Relaxed crystal structures

AlNbIrTe5 (P63mc), relaxed in r2SCAN+rVV10:
{"group": "P6_3mc", "cell": {"a": 3.945, "c": 32.748}, "sites": [["Al", "2b", "1/3", "2/3", 0], ["Ir", "2b", "1/3", "2/3", 0.3812], ["Nb", "2a", 0, 0, 0.193], ["Te", "2a", 0, 0, 0.0395], ["Te", "2a", 0, 0, 0.3385], ["Te", "2b", "1/3", "2/3", 0.6403], ["Te", "2b", "1/3", "2/3", 0.7459], ["Te", "2b", "1/3", "2/3", 0.9205]]}

AlNbIrTe5 (P-1), relaxed in r2SCAN+rVV10:
{"group": "P-1", "cell": {"a": 10.04, "b": 11.211, "c": 8.166, "alpha": 88.57, "beta": 101.93, "gamma": 105.5}, "sites": [["Ir", "2i", 0.2884, 0.7019, 0.449], ["Ir", "2i", 0.3134, 0.7052, 0.9532], ["Nb", "2i", 0.0537, 0.3881, 0.6403], ["Nb", "2i", 0.0654, 0.9177, 0.1339], ["Al", "2i", 0.3222, 0.0589, 0.7024], ["Al", "2i", 0.3208, 0.3639, 0.21], ["Te", "2i", 0.0997, 0.1645, 0.1693], ["Te", "2i", 0.122, 0.6748, 0.1435], ["Te", "2i", 0.3026, 0.466, 0.9176], ["Te", "2i", 0.315, 0.9426, 0.9856], ["Te", "2i", 0.0975, 0.151, 0.6322], ["Te", "2i", 0.1165, 0.6519, 0.6691], ["Te", "2i", 0.2974, 0.467, 0.4842], ["Te", "2i", 0.3023, 0.9424, 0.4192], ["Te", "2i", 0.514, 0.2345, 0.2604], ["Te", "2i", 0.5175, 0.2779, 0.7465]]}

AlNbIrTe5 (P1), relaxed in r2SCAN+rVV10:
{"group": "P1", "cell": {"a": 7.497, "b": 7.293, "c": 29.39, "alpha": 85.88, "beta": 86.3, "gamma": 59.11}, "sites": [["Nb", "1a", 0.194, 0.564, 0.098], ["Nb", "1a", 0.6936, 0.5649, 0.0979], ["Ir", "1a", 0.2521, 0.9449, 0.103], ["Ir", "1a", 0.7527, 0.9449, 0.103], ["Te", "1a", 0.0451, 0.8275, 0.1659], ["Te", "1a", 0.5448, 0.8281, 0.1658], ["Te", "1a", 0.058, 0.3099, 0.1498], ["Te", "1a", 0.5583, 0.3098, 0.1498], ["Te", "1a", 0.4015, 0.6818, 0.0328], ["Te", "1a", 0.9022, 0.6816, 0.0328], ["Te", "1a", 0.4082, 0.1578, 0.0551], ["Te", "1a", 0.9074, 0.1596, 0.0549], ["Nb", "1a", 0.4196, 0.4965, 0.3284], ["Nb", "1a", 0.9197, 0.4964, 0.3284], ["Ir", "1a", 0.3597, 1.1134, 0.3335], ["Ir", "1a", 0.8597, 1.1134, 0.3335], ["Te", "1a", 0.0485, 0.2042, 0.3964], ["Te", "1a", 0.5485, 0.2042, 0.3963], ["Te", "1a", 0.0399, 0.7287, 0.3804], ["Te", "1a", 0.54, 0.7286, 0.3804], ["Te", "1a", 0.2306, 0.407, 0.2633], ["Te", "1a", 0.7306, 0.4071, 0.2633], ["Te", "1a", 0.2182, 0.9205, 0.2856], ["Te", "1a", 0.7182, 0.9205, 0.2856], ["Nb", "1a", 0.1253, 0.4688, 0.5589], ["Nb", "1a", 0.6241, 0.4688, 0.5589], ["Ir", "1a", 0.1829, 0.8508, 0.5638], ["Ir", "1a", 0.6833, 0.8498, 0.5643], ["Te", "1a", 0.4741, 0.7323, 0.6266], ["Te", "1a", 0.9781, 0.7324, 0.6267], ["Te", "1a", 0.4897, 0.2138, 0.6115], ["Te", "1a", 0.9887, 0.216, 0.6112], ["Te", "1a", 0.3326, 0.5869, 0.4938], ["Te", "1a", 0.8329, 0.5861, 0.494], ["Te", "1a", 0.3396, 0.0635, 0.516], ["Te", "1a", 0.8379, 0.0635, 0.516], ["Te", "1a", 0.057, 1.0128, 0.7459], ["Te", "1a", 0.3902, 0.3485, 0.7451], ["Te", "1a", 0.7231, 0.6794, 0.7476], ["Te", "1a", 0.0316, 0.9783, 0.9147], ["Te", "1a", 0.3644, 0.3121, 0.9156], ["Te", "1a", 0.6999, 0.6432, 0.9129], ["Al", "1a", 0.7194, 1.0084, 0.7866], ["Al", "1a", 0.0576, 0.3356, 0.7864], ["Al", "1a", 0.3845, 0.6712, 0.7868], ["Al", "1a", 0.7064, 0.9897, 0.8741], ["Al", "1a", 0.0447, 0.3171, 0.8737], ["Al", "1a", 0.3717, 0.6527, 0.874]]}

NbIrTe4 (Pmn21), no spin, relaxed in r2SCAN+rVV10:
{"group": "Pmn2_1", "cell": {"a": 3.814, "b": 6.299, "c": 13.294}, "sites": [["Nb", "2a", 0, 0.5097, 0.495], ["Ir", "2a", 0, 0.1073, 0.0063], ["Te", "2a", 0, 0.7898, 0.6431], ["Te", "2a", 0, 0.732, 0.1075], ["Te", "2a", 0, 0.3882, 0.8532], ["Te", "2a", 0, 0.0929, 0.4025]]}

AlNbIrTe5 (P21/m), relaxed in r2SCAN+rVV10:
{"group": "P2_1/m", "cell": {"a": 12.496, "b": 3.891, "c": 45.826, "beta": 96.29}, "sites": [["Nb", "2e", 0.1629, 0.25, -0.0018], ["Ir", "2e", 0.3567, 0.75, 0.0012], ["Te", "2e", 0.3233, 0.25, 0.0409], ["Te", "2e", 0.0564, 0.75, 0.0311], ["Te", "2e", 0.1959, 0.75, -0.0431], ["Te", "2e", 0.4417, 0.25, -0.0285], ["Nb", "2e", 0.67, 0.75, 0.1424], ["Nb", "2e", -0.0003, 0.25, 0.1469], ["Ir", "2e", 0.4778, 0.25, 0.1455], ["Ir", "2e", 0.19, 0.75, 0.1436], ["Te", "2e", 0.5438, 0.75, 0.1851], ["Te", "2e", 0.1238, 0.25, 0.1038], ["Te", "2e", 0.8024, 0.25, 0.1754], ["Te", "2e", 0.8675, 0.75, 0.1145], ["Te", "2e", 0.6029, 0.25, 0.1013], ["Te", "2e", 0.0661, 0.75, 0.1884], ["Te", "2e", 0.3683, 0.75, 0.1158], ["Te", "2e", 0.2991, 0.25, 0.1732], ["Nb", "2e", 0.2844, 0.25, 0.2891], ["Nb", "2e", 0.9503, 0.75, 0.2919], ["Ir", "2e", 0.4735, 0.75, 0.2906], ["Ir", "2e", 0.7692, 0.25, 0.2844], ["Te", "2e", 0.4576, 0.25, 0.3297], ["Te", "2e", 0.8021, 0.75, 0.2451], ["Te", "2e", 0.1727, 0.75, 0.321], ["Te", "2e", 0.0623, 0.25, 0.26], ["Te", "2e", 0.3101, 0.75, 0.2474], ["Te", "2e", 0.9022, 0.25, 0.3325], ["Te", "2e", 0.5616, 0.25, 0.2608], ["Al", "2e", 0.6754, 0.75, 0.3028], ["Te", "2e", 0.7031, 0.75, 0.3811], ["Te", "2e", 0.0536, 0.75, 0.3974], ["Te", "2e", 0.364, 0.75, 0.3961], ["Al", "2e", 0.8659, 0.75, 0.42], ["Al", "2e", 0.5695, 0.75, 0.4194], ["Al", "2e", 0.0793, 0.25, 0.4367], ["Al", "2e", 0.3696, 0.25, 0.4355], ["Te", "2e", 0.8916, 0.25, 0.4596], ["Te", "2e", 0.5751, 0.25, 0.459], ["Te", "2e", 0.242, 0.25, 0.4749]]}

AlNbIrTe5 (P21/m), relaxed in r2SCAN+rVV10:
{"group": "P2_1/m", "cell": {"a": 12.46, "b": 3.895, "c": 46.976, "beta": 96.8}, "sites": [["Nb", "2e", 0.1687, 0.25, -0.0007], ["Ir", "2e", 0.3516, 0.75, 0.0055], ["Te", "2e", 0.331, 0.25, 0.0432], ["Te", "2e", 0.0531, 0.75, 0.0302], ["Te", "2e", 0.2102, 0.75, -0.0406], ["Al", "2e", 0.4425, 0.25, -0.0117], ["Nb", "2e", 0.6663, 0.75, 0.1371], ["Nb", "2e", 0.996, 0.25, 0.142], ["Ir", "2e", 0.4748, 0.25, 0.1401], ["Ir", "2e", 0.1846, 0.75, 0.1382], ["Te", "2e", 0.5408, 0.75, 0.1788], ["Te", "2e", 0.1165, 0.25, 0.0994], ["Te", "2e", 0.799, 0.25, 0.1699], ["Te", "2e", 0.8629, 0.75, 0.1098], ["Te", "2e", 0.5984, 0.25, 0.0966], ["Te", "2e", 0.0643, 0.75, 0.1822], ["Te", "2e", 0.3636, 0.75, 0.1113], ["Te", "2e", 0.2958, 0.25, 0.167], ["Nb", "2e", 0.2773, 0.25, 0.2796], ["Nb", "2e", 0.9542, 0.75, 0.2836], ["Ir", "2e", 0.4732, 0.75, 0.282], ["Ir", "2e", 0.7608, 0.25, 0.2792], ["Te", "2e", 0.4423, 0.25, 0.3208], ["Te", "2e", 0.7953, 0.75, 0.2407], ["Te", "2e", 0.1746, 0.75, 0.3131], ["Te", "2e", 0.058, 0.25, 0.2512], ["Te", "2e", 0.3097, 0.75, 0.2393], ["Te", "2e", 0.9182, 0.25, 0.3237], ["Te", "2e", 0.5572, 0.25, 0.2525], ["Te", "2e", 0.6762, 0.75, 0.3079], ["Te", "2e", 0.6984, 0.75, 0.3871], ["Te", "2e", 0.0435, 0.75, 0.3982], ["Te", "2e", 0.3656, 0.75, 0.3979], ["Al", "2e", 0.8629, 0.75, 0.4242], ["Al", "2e", 0.5686, 0.75, 0.4246], ["Al", "2e", 0.0755, 0.25, 0.4364], ["Al", "2e", 0.3673, 0.25, 0.4362], ["Te", "2e", 0.8961, 0.25, 0.4624], ["Te", "2e", 0.5692, 0.25, 0.4627], ["Te", "2e", 0.2385, 0.25, 0.4739]]}

AlNbIrTe5 (P21/m), relaxed in r2SCAN+rVV10:
{"group": "P2_1/m", "cell": {"a": 15.134, "b": 3.851, "c": 10.21, "beta": 131.54}, "sites": [["Nb", "2e", 0.8593, 0.25, -0.0034], ["Ir", "2e", 0.7279, 0.75, 0.0435], ["Te", "2e", 0.8723, 0.25, 0.2704], ["Te", "2e", 0.0484, 0.75, 0.1786], ["Te", "2e", 0.7021, 0.75, 0.7546], ["Te", "2e", 0.5622, 0.25, 0.8783], ["Al", "2e", 0.6526, 0.75, 0.1963], ["Te", "2e", 0.6892, 0.25, 0.4039]]}

AlNbIrTe5 (C2/m), relaxed in r2SCAN+rVV10:
{"group": "C2/m", "cell": {"a": 6.928, "b": 18.908, "c": 6.931, "beta": 94.84}, "sites": [["Al", "4i", 0.02, 0, 0.1942], ["Nb", "4g", 0, 0.2268, 0], ["Ir", "4g", 0, 0.3913, 0], ["Te", "4i", 0.3983, 0, 0.2221], ["Te", "8j", 0.3317, 0.3843, 0.2324], ["Te", "8j", 0.3298, 0.1902, 0.2546]]}

AlNb2Ir2Te7 (Pmn21), no spin, relaxed in r2SCAN+rVV10:
{"group": "Pmn2_1", "cell": {"a": 3.826, "b": 12.401, "c": 13.184}, "sites": [["Nb", "2a", 0, 0.2793, 0.998], ["Nb", "2a", 0, 0.0547, 0.5111], ["Ir", "2a", 0, 0.5342, 0.5065], ["Ir", "2a", 0, 0.7677, 0.9855], ["Te", "2a", 0, 0.4329, 0.1431], ["Te", "2a", 0, 0.1841, 0.3476], ["Te", "2a", 0, 0.8447, 0.6136], ["Te", "2a", 0, 0.0702, 0.8989], ["Te", "2a", 0, 0.676, 0.3521], ["Te", "2a", 0, 0.8823, 0.1532], ["Te", "2a", 0, 0.5687, 0.9022], ["Al", "2a", 0, 0.3371, 0.5482]]}

AlNbIrTe5 (Pnma), relaxed in r2SCAN+rVV10:
{"group": "Pnma", "cell": {"a": 16.643, "b": 3.812, "c": 13.577}, "sites": [["Al", "4c", 0.0875, 0.25, 0.2263], ["Ir", "4c", 0.4382, 0.25, 0.2317], ["Nb", "4c", 0.1983, 0.25, 0.7305], ["Te", "4c", 0.0808, 0.25, 0.8673], ["Te", "4c", 0.215, 0.25, 0.3483], ["Te", "4c", 0.3317, 0.25, 0.087], ["Te", "4c", 0.3506, 0.25, 0.6094], ["Te", "4c", 0.4873, 0.25, 0.8706]]}
